Relaxed point defects in CuCNS (P63mc)

Each is one defect in a periodic cell, named by the atoms that it adds and removes. Nearby atoms may have rearranged, and its site needn't be the most stable one. Unless it was free, the lattice is the bulk crystal's, which may come from another functional.

Si in place of one S atom (C14Cu14N14S13Si, charge +1, atomic moments summing to 0.6 μB), loosely relaxed in r2SCAN:
56
Lattice="1.8945 9.8439 0 -7.5778 6.5626 0 -1.8945 3.2813 10.9145" pbc="T T T"
Cu -5.672 5.461 0.015
Cu -1.893 5.465 0.002
Cu -0.022 8.751 0.004
N 0.004 2.198 1.768
N -5.69 5.474 1.906
N -1.858 5.5 1.883
N -3.801 8.749 1.883
N 0.007 8.815 1.889
N -5.709 11.979 1.883
N -1.878 11.997 1.879
C -7.563 8.742 2.937
C -1.874 12.006 3.048
C -5.705 5.454 3.075
C -1.869 5.511 3.052
C -3.821 8.747 3.052
C 0.024 8.826 3.057
C -5.727 11.955 3.051
S -1.91 5.536 4.709
S -3.828 8.75 4.712
S 0.058 8.817 4.719
S -5.737 11.92 4.715
S -1.885 12.052 4.708
S -3.823 15.272 4.734
Si -7.57 8.719 4.765
Cu -1.865 7.75 5.444
Cu -5.688 14.121 5.445
Cu -3.772 4.4 5.457
Cu -5.717 7.64 5.488
Cu -7.654 10.908 5.452
Cu -3.757 10.951 5.451
Cu -0.036 10.967 5.537
N -1.879 7.717 7.323
N -3.771 10.961 7.341
N -5.718 14.156 7.338
N -1.893 14.223 7.33
N -5.586 7.589 7.389
N -0.075 10.922 7.423
N -7.6 10.979 7.352
C -1.882 7.703 8.492
C -7.575 10.949 8.521
C -3.776 10.956 8.511
C -5.7 14.188 8.507
C -1.9 14.214 8.499
C -5.631 7.62 8.558
C -0.034 10.929 8.592
S -1.895 7.671 10.143
S -5.679 7.645 10.208
S -7.568 10.926 10.17
S -3.794 10.94 10.166
S -5.682 14.219 10.162
S -1.889 14.209 10.15
S -7.571 17.508 10.237
Cu -1.911 5.485 10.833
Cu -5.691 12.033 10.909
Cu -7.583 15.307 10.909
Cu -3.783 15.279 10.909

Ge in place of one S atom (C14Cu14GeN14S13, charge -2), loosely relaxed in r2SCAN:
56
Lattice="1.8945 9.8439 0 -7.5778 6.5626 0 -1.8945 3.2813 10.9145" pbc="T T T"
Cu -1.879 5.453 0.016
Cu -0.011 8.737 -0.001
Cu -5.682 12.036 0.004
Cu -1.855 12.016 0.012
N -0.02 2.24 1.796
N -5.638 5.423 1.823
N -1.887 5.511 1.898
N -0.044 8.727 1.882
N -3.729 8.805 1.877
N -5.654 12.034 1.889
N -1.922 11.967 1.891
C -5.615 5.398 2.998
C -7.61 8.765 2.972
C -1.936 5.517 3.071
C -0.033 8.686 3.054
C -3.715 8.799 3.05
C -1.978 11.97 3.063
C -5.658 12.09 3.06
S -3.701 15.297 4.639
S -1.936 5.496 4.712
S -0.029 8.699 4.695
S -3.769 8.754 4.69
S -1.995 11.95 4.706
S -5.72 12.144 4.703
Ge -7.613 8.756 4.913
Cu -3.765 4.291 5.453
Cu -5.719 7.658 5.54
Cu -1.911 7.664 5.457
Cu -7.548 10.95 5.531
Cu -3.925 10.924 5.453
Cu -0.036 10.906 5.546
Cu -5.633 14.34 5.453
N -1.901 7.689 7.335
N -3.888 10.931 7.341
N -1.912 14.141 7.331
N -5.632 14.306 7.337
N -5.355 7.452 7.372
N -0.345 10.738 7.39
N -7.552 11.318 7.371
C -5.454 7.514 8.541
C -1.889 7.701 8.505
C -3.846 10.93 8.511
C -7.542 11.171 8.536
C -1.917 14.16 8.502
C -5.653 14.274 8.507
C -0.216 10.811 8.555
S -5.652 7.633 10.181
S -1.878 7.652 10.158
S -7.557 10.941 10.175
S -3.796 10.932 10.163
S -5.666 14.233 10.159
S -1.875 14.202 10.153
S -7.577 17.503 10.192
Cu -7.565 8.742 10.85
Cu -1.889 5.451 10.851
Cu -5.681 12.052 10.91

Ge in place of one S atom (C14Cu14GeN14S13, atomic moments summing to 1.3 μB), loosely relaxed in r2SCAN:
56
Lattice="1.8945 9.8439 0 -7.5778 6.5626 0 -1.8945 3.2813 10.9145" pbc="T T T"
Cu -1.869 5.459 0
Cu -0.018 8.743 -0.001
N -0.023 2.207 1.766
N -5.674 5.481 1.879
N -1.855 5.491 1.882
N -3.783 8.767 1.873
N -0.015 8.782 1.883
N -5.678 12.006 1.875
N -1.883 11.985 1.879
C -7.596 8.744 2.934
C -5.685 5.472 3.049
C -3.797 8.768 3.043
C -5.687 12.021 3.045
C -1.898 11.994 3.049
C -1.886 5.491 3.051
C -0.009 8.764 3.052
S -1.932 5.491 4.705
S -0.002 8.726 4.706
S -3.809 8.774 4.697
S -5.7 12.035 4.699
S -1.911 12.012 4.704
S -3.789 15.302 4.703
Ge -7.584 8.723 4.873
Cu -1.921 7.695 5.448
Cu -5.668 14.217 5.446
Cu -3.793 4.35 5.452
Cu -5.592 7.595 5.537
Cu -0.085 10.866 5.541
Cu -7.601 11.013 5.475
Cu -3.82 10.957 5.451
N -1.907 7.701 7.323
N -3.816 10.948 7.338
N -5.686 14.222 7.333
N -1.917 14.192 7.324
N -5.523 7.554 7.417
N -0.179 10.846 7.421
N -7.581 11.106 7.361
C -1.894 7.697 8.493
C -3.8 10.943 8.508
C -7.556 11.02 8.528
C -5.679 14.225 8.503
C -1.918 14.192 8.494
C -5.589 7.6 8.584
C -0.09 10.888 8.587
S -1.882 7.657 10.143
S -1.877 14.2 10.144
S -5.668 7.646 10.231
S -7.556 10.933 10.176
S -3.794 10.934 10.163
S -5.675 14.232 10.157
S -7.565 17.51 10.232
Cu -1.891 5.466 10.824
Cu -7.563 8.756 10.907
Cu -5.682 12.055 10.902
Cu -7.584 15.31 10.906
Cu -3.758 15.278 10.908

Ge in place of one S atom (C14Cu14GeN14S13, charge +2), loosely relaxed in r2SCAN:
56
Lattice="1.8945 9.8439 0 -7.5778 6.5626 0 -1.8945 3.2813 10.9145" pbc="T T T"
Cu -5.694 5.473 0.004
Cu -1.895 5.471 0.001
N -0.023 2.201 1.811
N -5.715 5.508 1.891
N -1.856 5.506 1.879
N -3.801 8.751 1.871
N -0.018 8.81 1.877
N -5.705 11.988 1.873
N -1.883 12.008 1.873
C -1.863 5.512 3.047
C -7.6 8.757 2.979
C -3.83 8.755 3.038
C -0.012 8.808 3.044
C -5.713 11.977 3.04
C -1.867 12.026 3.041
C -5.742 5.502 3.058
S -1.912 5.507 4.707
S -3.834 8.806 4.699
S 0.014 8.776 4.706
S -5.698 11.944 4.704
S -1.852 12.094 4.703
S -3.894 15.308 4.721
Ge -7.584 8.733 4.941
Cu -1.899 7.754 5.442
Cu -3.733 11.011 5.445
Cu -5.729 14.116 5.443
Cu -3.834 4.449 5.453
Cu -5.518 7.555 5.535
Cu -0.15 10.866 5.531
Cu -7.611 11.101 5.519
N -3.807 4.412 7.324
N -1.917 7.699 7.32
N -3.766 10.966 7.328
N -5.727 14.168 7.328
N -5.596 7.612 7.41
N -0.118 10.902 7.408
N -7.602 11.005 7.387
C -1.909 7.681 8.489
C -3.775 10.957 8.497
C -5.708 14.195 8.497
C -1.91 14.237 8.493
C -5.651 7.641 8.579
C -0.052 10.921 8.576
C -7.589 10.963 8.555
S -1.906 7.656 10.141
S -1.906 14.214 10.144
S -5.696 7.655 10.224
S -7.573 10.942 10.2
S -3.798 10.942 10.152
S -5.699 14.222 10.15
S -7.576 17.506 10.221
Cu -1.925 5.46 10.868
Cu -5.681 12.038 10.908
Cu -1.918 12.031 10.913
Cu -7.597 15.306 10.91
Cu -3.815 15.265 10.909

Ge in place of one S atom (C14Cu14GeN14S13, charge -1, atomic moments summing to 0.6 μB), loosely relaxed in r2SCAN:
56
Lattice="1.8945 9.8439 0 -7.5778 6.5626 0 -1.8945 3.2813 10.9145" pbc="T T T"
Cu -1.872 5.451 0
Cu -0.013 8.745 0.007
Cu -5.666 12.029 0.014
N -0.027 2.223 1.769
N -5.633 5.416 1.873
N -1.866 5.514 1.88
N -3.761 8.785 1.887
N -0.011 8.788 1.891
N -5.682 12.007 1.9
N -1.899 11.972 1.876
C -7.593 8.756 2.941
C -5.639 5.385 3.045
C -1.912 5.541 3.05
C -1.947 11.979 3.046
C -3.76 8.78 3.059
C 0.017 8.79 3.062
C -5.721 12.017 3.071
S -1.972 5.586 4.697
S -3.777 8.743 4.709
S 0.045 8.811 4.712
S -5.818 12.015 4.72
S -2.003 12.001 4.695
S -3.75 15.226 4.689
Ge -7.54 8.724 4.878
Cu -3.747 4.345 5.44
Cu -1.844 7.75 5.444
Cu -3.919 10.937 5.447
Cu -5.664 14.209 5.45
Cu -5.683 7.576 5.513
Cu -7.788 10.931 5.521
Cu -0.102 11.009 5.536
N -1.854 7.739 7.321
N -3.862 10.952 7.338
N -5.669 14.23 7.336
N -1.883 14.157 7.314
N -5.388 7.442 7.374
N -0.226 10.849 7.411
N -7.619 11.18 7.378
C -5.488 7.522 8.539
C -1.859 7.726 8.491
C -3.823 10.95 8.508
C -7.571 11.063 8.543
C -5.674 14.228 8.507
C -1.896 14.17 8.484
C -0.121 10.884 8.577
S -1.866 7.664 10.141
S -1.867 14.2 10.135
S -5.651 7.631 10.184
S -7.555 10.924 10.188
S -3.791 10.936 10.162
S -5.665 14.225 10.16
S -7.559 17.508 10.223
Cu -1.888 5.476 10.828
Cu -7.54 8.74 10.907
Cu -5.687 12.045 10.913
Cu -3.746 15.281 10.907

Ge in place of one S atom (C14Cu14GeN14S13, charge +1, atomic moments summing to 0.7 μB), loosely relaxed in r2SCAN:
56
Lattice="1.8945 9.8439 0 -7.5778 6.5626 0 -1.8945 3.2813 10.9145" pbc="T T T"
Cu -5.673 5.463 0.006
Cu -1.891 5.472 0.004
Cu -0.024 8.757 0.002
N -0.028 2.205 1.781
N -5.69 5.471 1.897
N -1.858 5.523 1.883
N -3.8 8.756 1.879
N -0.009 8.821 1.882
N -5.715 11.981 1.878
N -1.892 11.987 1.876
C -7.596 8.755 2.948
C -3.824 8.757 3.048
C 0.012 8.829 3.05
C -5.736 11.963 3.046
C -1.892 12.007 3.044
C -5.708 5.453 3.065
C -1.88 5.543 3.051
S -1.942 5.573 4.707
S -3.843 8.776 4.707
S 0.043 8.795 4.71
S -5.743 11.932 4.709
S -1.91 12.087 4.704
S -3.826 15.273 4.726
Ge -7.597 8.747 4.902
Cu -3.776 4.428 5.45
Cu -1.895 7.792 5.445
Cu -3.776 10.974 5.448
Cu -5.689 14.124 5.441
Cu -5.629 7.589 5.526
Cu -0.19 10.878 5.533
Cu -7.671 11.076 5.513
N -3.789 4.384 7.32
N -1.884 7.741 7.321
N -3.789 10.967 7.334
N -5.726 14.164 7.33
N -5.553 7.569 7.414
N -0.121 10.907 7.413
N -7.609 11.034 7.39
C -1.887 7.717 8.49
C -3.791 10.96 8.504
C -5.708 14.192 8.5
C -1.904 14.215 8.489
C -5.614 7.61 8.581
C -0.058 10.923 8.581
C -7.583 10.977 8.557
S -1.901 7.671 10.14
S -1.895 14.209 10.14
S -5.68 7.644 10.228
S -7.578 10.932 10.203
S -3.797 10.943 10.159
S -5.689 14.224 10.154
S -7.575 17.51 10.227
Cu -1.931 5.491 10.835
Cu -5.688 12.041 10.907
Cu -7.591 15.305 10.906
Cu -3.788 15.271 10.91

Bi in place of one S atom (BiC14Cu14N14S13, charge -1), loosely relaxed in r2SCAN:
56
Lattice="1.8945 9.8439 0 -7.5778 6.5626 0 -1.8945 3.2813 10.9145" pbc="T T T"
Cu -1.878 5.458 0.004
N -0.057 2.224 1.788
N -5.626 5.445 1.778
N -1.868 5.51 1.881
N -3.74 8.812 1.872
N -0.058 8.759 1.876
N -1.908 11.947 1.873
N -5.665 12.024 1.875
C -5.597 5.419 2.951
C -0.038 8.702 3.045
C -7.633 8.756 2.955
C -3.727 8.8 3.043
C -1.969 11.949 3.043
C -5.669 12.094 3.044
C -1.92 5.516 3.052
S -3.662 15.253 4.597
S -1.97 5.517 4.694
S -0.007 8.642 4.689
S -3.734 8.78 4.689
S -2.024 11.964 4.689
S -5.685 12.169 4.69
Bi -7.617 8.732 5.196
Cu -3.732 4.281 5.431
Cu -5.58 14.36 5.441
Cu -5.421 7.482 5.543
Cu -1.91 7.664 5.453
Cu -3.931 10.93 5.451
Cu -7.567 11.254 5.545
Cu -0.32 10.724 5.568
N -1.903 7.678 7.326
N -3.927 10.936 7.334
N -1.889 14.11 7.306
N -5.6 14.35 7.323
N -5.227 7.359 7.413
N -0.488 10.655 7.442
N -7.567 11.483 7.416
C -1.892 7.688 8.494
C -3.868 10.936 8.503
C -1.9 14.145 8.475
C -5.639 14.299 8.491
C -5.398 7.469 8.568
C -0.28 10.779 8.589
C -7.556 11.256 8.566
S -1.886 7.663 10.147
S -5.677 14.237 10.143
S -1.883 14.192 10.127
S -5.642 7.621 10.195
S -3.804 10.931 10.156
S -7.565 10.967 10.192
S -7.576 17.508 10.208
Cu -1.93 5.479 10.836
Cu -7.536 8.755 10.799
Cu -1.918 12.016 10.912
Cu -5.673 12.066 10.908
Cu -7.582 15.309 10.907
Cu -3.765 15.271 10.908

Bi in place of one S atom (BiC14Cu14N14S13, charge +1, atomic moments summing to 1.6 μB), loosely relaxed in r2SCAN:
56
Lattice="1.8945 9.8439 0 -7.5778 6.5626 0 -1.8945 3.2813 10.9145" pbc="T T T"
N -0.035 2.2 1.787
N -5.656 5.474 1.854
N -1.845 5.508 1.864
N -3.768 8.767 1.857
N -0.028 8.786 1.862
N -5.683 12.003 1.857
N -1.876 11.964 1.86
C -5.664 5.455 3.021
C -1.885 5.523 3.031
C -7.616 8.742 2.952
C -3.777 8.766 3.025
C -0.017 8.752 3.029
C -5.693 12.025 3.025
C -1.905 11.981 3.027
S -1.979 5.539 4.684
S 0.02 8.672 4.683
S -3.757 8.816 4.68
S -5.67 12.041 4.682
S -1.957 12.048 4.681
S -3.795 15.241 4.677
Bi -7.613 8.727 5.169
Cu -3.787 4.36 5.445
Cu -1.909 7.714 5.447
Cu -5.277 7.427 5.539
Cu -3.819 10.977 5.451
Cu -7.614 11.393 5.542
Cu -5.664 14.189 5.451
Cu -0.431 10.671 5.551
N -1.897 7.706 7.316
N -3.838 10.944 7.327
N -5.668 14.239 7.324
N -1.879 14.177 7.309
N -5.407 7.475 7.412
N -0.314 10.766 7.423
N -7.587 11.254 7.407
C -1.89 7.691 8.485
C -3.813 10.942 8.496
C -5.67 14.236 8.494
C -1.892 14.184 8.478
C -5.524 7.556 8.574
C -0.158 10.847 8.58
C -7.564 11.1 8.566
S -1.879 7.655 10.135
S -3.795 10.931 10.149
S -5.674 14.234 10.147
S -1.88 14.196 10.128
S -5.655 7.639 10.215
S -7.558 10.946 10.203
S -7.575 17.502 10.217
Cu -1.92 5.477 10.836
Cu -7.567 8.747 10.888
Cu -3.75 8.745 10.907
Cu -1.919 12.02 10.907
Cu -5.667 12.064 10.899
Cu -7.581 15.305 10.9
Cu -3.76 15.267 10.901

Bi in place of one S atom (BiC14Cu14N14S13, charge +3), loosely relaxed in r2SCAN:
56
Lattice="1.8945 9.8439 0 -7.5778 6.5626 0 -1.8945 3.2813 10.9145" pbc="T T T"
N -0.044 2.2 1.799
N -5.692 5.485 1.869
N -1.856 5.531 1.865
N -3.785 8.763 1.862
N -0.023 8.809 1.861
N -5.694 11.997 1.86
N -1.878 12.006 1.86
C -5.692 5.436 3.034
C -1.859 5.544 3.032
C -7.594 8.718 2.963
C -3.79 8.742 3.029
C 0.007 8.777 3.026
C -5.69 11.973 3.026
C -1.865 12.007 3.026
S -1.93 5.559 4.693
S 0.071 8.692 4.685
S -3.774 8.78 4.691
S -5.642 11.929 4.688
S -1.888 12.076 4.686
S -3.826 15.188 4.697
Bi -7.575 8.679 5.18
Cu -3.758 4.403 5.45
Cu -5.68 14.073 5.449
Cu -5.268 7.365 5.547
Cu -1.856 7.76 5.452
Cu -3.718 10.972 5.451
Cu -7.602 11.346 5.543
Cu -0.418 10.67 5.561
N -3.752 4.367 7.319
N -1.876 7.72 7.326
N -3.775 10.94 7.327
N -5.692 14.175 7.326
N -5.43 7.504 7.414
N -0.235 10.827 7.417
N -7.594 11.129 7.398
C -1.892 7.706 8.494
C -3.789 10.952 8.496
C -5.694 14.213 8.493
C -1.892 14.221 8.486
C -5.57 7.593 8.574
C -0.119 10.892 8.58
C -7.589 11.043 8.565
S -1.914 7.676 10.147
S -5.706 14.239 10.147
S -1.922 14.244 10.139
S -5.7 7.672 10.213
S -7.584 10.972 10.208
S -3.803 10.955 10.15
S -7.61 17.518 10.224
Cu -1.948 5.487 10.844
Cu -7.614 8.761 10.898
Cu -3.795 8.767 10.9
Cu -5.678 12.051 10.902
Cu -1.956 12.069 10.905
Cu -7.593 15.306 10.902
Cu -3.835 15.285 10.903

Bi in place of one S atom (BiC14Cu14N14S13, atomic moments summing to 0.8 μB), loosely relaxed in r2SCAN:
56
Lattice="1.8945 9.8439 0 -7.5778 6.5626 0 -1.8945 3.2813 10.9145" pbc="T T T"
N -0.058 2.214 1.765
N -5.642 5.437 1.835
N -1.838 5.533 1.871
N -3.763 8.782 1.878
N -0.015 8.791 1.868
N -1.885 11.924 1.865
N -5.681 12.002 1.873
C -7.646 8.751 2.931
C -5.639 5.405 3.005
C -1.895 5.577 3.037
C -3.773 8.772 3.047
C 0.017 8.764 3.035
C -1.941 11.946 3.033
C -5.709 12.017 3.042
S -2.001 5.64 4.682
S 0.08 8.7 4.683
S -3.79 8.77 4.699
S -5.74 12.023 4.693
S -2.035 12.024 4.681
S -3.729 15.211 4.653
Bi -7.671 8.765 5.156
Cu -3.715 4.36 5.407
Cu -1.861 7.823 5.446
Cu -5.481 7.466 5.538
Cu -3.895 10.922 5.458
Cu -7.701 11.34 5.546
Cu -5.599 14.175 5.453
Cu -0.469 10.685 5.553
N -1.857 7.758 7.317
N -3.871 10.941 7.337
N -1.843 14.144 7.281
N -5.645 14.231 7.328
N -5.314 7.389 7.421
N -0.354 10.738 7.43
N -7.596 11.335 7.418
C -1.871 14.161 8.45
C -1.863 7.727 8.485
C -3.832 10.942 8.506
C -5.658 14.231 8.498
C -5.444 7.491 8.58
C -0.181 10.827 8.584
C -7.559 11.149 8.573
S -1.867 7.662 10.135
S -1.872 14.194 10.102
S -5.628 7.627 10.217
S -7.551 10.942 10.208
S -3.792 10.931 10.159
S -5.667 14.23 10.151
S -7.563 17.507 10.218
Cu -1.91 5.484 10.82
Cu -7.535 8.743 10.861
Cu -3.736 8.74 10.912
Cu -1.916 12.023 10.912
Cu -5.664 12.063 10.909
Cu -7.567 15.306 10.91
Cu -3.754 15.271 10.905

Bi in place of one S atom (BiC14Cu14N14S13, charge +2, atomic moments summing to 0.8 μB), loosely relaxed in r2SCAN:
56
Lattice="1.8945 9.8439 0 -7.5778 6.5626 0 -1.8945 3.2813 10.9145" pbc="T T T"
N -0.042 2.207 1.784
N -5.661 5.459 1.87
N -1.834 5.542 1.863
N -3.783 8.761 1.862
N -0.001 8.806 1.855
N -1.867 11.945 1.855
N -5.695 11.991 1.857
C -7.637 8.747 2.948
C -5.673 5.426 3.036
C -1.87 5.585 3.029
C -3.804 8.752 3.029
C 0.027 8.795 3.021
C -5.719 11.976 3.024
C -1.894 11.971 3.022
S -1.977 5.634 4.684
S 0.096 8.72 4.678
S -3.806 8.787 4.689
S -5.694 11.944 4.686
S -1.95 12.07 4.679
S -3.804 15.2 4.695
Bi -7.662 8.716 5.188
Cu -3.729 4.38 5.426
Cu -1.855 7.834 5.439
Cu -5.667 14.083 5.449
Cu -5.368 7.417 5.541
Cu -3.771 10.964 5.452
Cu -7.658 11.394 5.539
Cu -0.501 10.647 5.571
N -3.725 4.338 7.297
N -1.864 7.768 7.313
N -3.817 10.948 7.329
N -5.684 14.179 7.324
N -5.446 7.475 7.418
N -0.263 10.811 7.419
N -7.612 11.182 7.398
C -1.875 7.723 8.481
C -3.8 10.95 8.498
C -5.682 14.202 8.493
C -1.86 14.191 8.464
C -5.547 7.557 8.582
C -0.119 10.874 8.58
C -7.578 11.053 8.561
S -1.885 7.665 10.13
S -5.683 14.229 10.145
S -1.874 14.207 10.116
S -5.652 7.63 10.225
S -7.563 10.942 10.201
S -3.791 10.941 10.151
S -7.567 17.511 10.217
Cu -1.92 5.49 10.834
Cu -7.551 8.746 10.9
Cu -3.758 8.755 10.906
Cu -1.924 12.034 10.903
Cu -5.674 12.054 10.9
Cu -3.777 15.245 10.9
Cu -7.582 15.309 10.9
